Relaxed structures: Pt2Cu3

The amount of Fe in Pt2Cu3 was varied, by putting it in place of one Cu atom (site 2 of 4) in cells of 20 and 10 atoms. In each cell the atoms and the lattice relaxed.

Pt2Cu3 (P4/mmm), relaxed in PBEsol:
{"group": "P4/mmm", "cell": {"a": 2.746, "c": 17.064}, "sites": [["Cu", "1a", 0, 0, 0], ["Cu", "1d", 0.5, 0.5, 0.5], ["Cu", "2h", 0.5, 0.5, 0.0886], ["Cu", "2h", 0.5, 0.5, 0.2938], ["Pt", "2g", 0, 0, 0.1904], ["Pt", "2g", 0, 0, 0.3968]]}

Pt2Cu3 (P4/mmm), relaxed in HSE06:
{"group": "P4/mmm", "cell": {"a": 2.76, "c": 17.429}, "sites": [["Cu", "1a", 0, 0, 0], ["Cu", "1d", 0.5, 0.5, 0.5], ["Cu", "2h", 0.5, 0.5, 0.0907], ["Cu", "2h", 0.5, 0.5, 0.295], ["Pt", "2g", 0, 0, 0.1917], ["Pt", "2g", 0, 0, 0.3974]]}

Fe substituting for Cu (site 2 of 4) in Pt2Cu3 (P4/mmm), 8.33% Fe, spin-polarized, relaxed in r2SCAN (doubtful: the cell, or its vacuum, may be too small for this result):
{"group": "I4/mmm", "cell": {"a": 3.92, "c": 34.109}, "sites": [["Cu", "2a", 0, 0, 0], ["Cu", "4d", 0, 0.5, 0.25], ["Cu", "4e", 0, 0, 0.1037], ["Cu", "4e", 0, 0, 0.2062], ["Cu", "4e", 0, 0, 0.294], ["Cu", "4e", 0, 0, 0.3961], ["Fe", "2b", 0, 0, 0.5], ["Pt", "8g", 0, 0.5, 0.0515], ["Pt", "8g", 0, 0.5, 0.1553]]}

Fe substituting for Cu (site 2 of 4) in Pt2Cu3 (P4/mmm), 8.33% Fe, spin-polarized, relaxed in PBEsol (doubtful: the cell, or its vacuum, may be too small for this result):
{"group": "I4/mmm", "cell": {"a": 3.887, "c": 34.151}, "sites": [["Cu", "2a", 0, 0, 0], ["Cu", "4d", 0, 0.5, 0.25], ["Cu", "4e", 0, 0, 0.1034], ["Cu", "4e", 0, 0, 0.2058], ["Cu", "4e", 0, 0, 0.2943], ["Cu", "4e", 0, 0, 0.3964], ["Fe", "2b", 0, 0, 0.5], ["Pt", "8g", 0, 0.5, 0.0513], ["Pt", "8g", 0, 0.5, 0.1549]]}

Fe substituting for Cu (site 2 of 4) in Pt2Cu3 (P4/mmm), 16.7% Fe, spin-polarized, relaxed in r2SCAN:
10
Lattice="2.7712 0 0 0 2.7712 0 0 0 17.1129" pbc="T T T"
Cu 0 0 0
Cu 1.386 1.386 1.499
Pt 0 0 3.23
Cu 1.386 1.386 4.978
Pt 0 0 6.775
Fe 1.386 1.386 8.556
Pt 0 0 10.338
Cu 1.386 1.386 12.135
Pt 0 0 13.883
Cu 1.386 1.386 15.614

Fe substituting for Cu (site 2 of 4) in Pt2Cu3 (P4/mmm), 16.7% Fe, spin-polarized, relaxed in PBEsol:
10
Lattice="2.7412 0 0 0 2.7412 0 0 0 17.1692" pbc="T T T"
Cu 0 0 0
Cu 1.371 1.371 1.52
Pt 0 0 3.262
Cu 1.371 1.371 5.019
Pt 0 0 6.822
Fe 1.371 1.371 8.585
Pt 0 0 10.348
Cu 1.371 1.371 12.151
Pt 0 0 13.907
Cu 1.371 1.371 15.649

Fe substituting for Cu (site 2 of 4) in Pt2Cu3 (P4/mmm), 16.7% Fe, spin-polarized, relaxed in HSE06:
10
Lattice="2.7589 0 0 0 2.7589 0 0 0 17.6135" pbc="T T T"
Cu 0 0 0
Cu 1.379 1.379 1.588
Pt 0 0 3.349
Cu 1.379 1.379 5.132
Pt 0 0 6.959
Fe 1.379 1.379 8.807
Pt 0 0 10.654
Cu 1.379 1.379 12.481
Pt 0 0 14.264
Cu 1.379 1.379 16.025
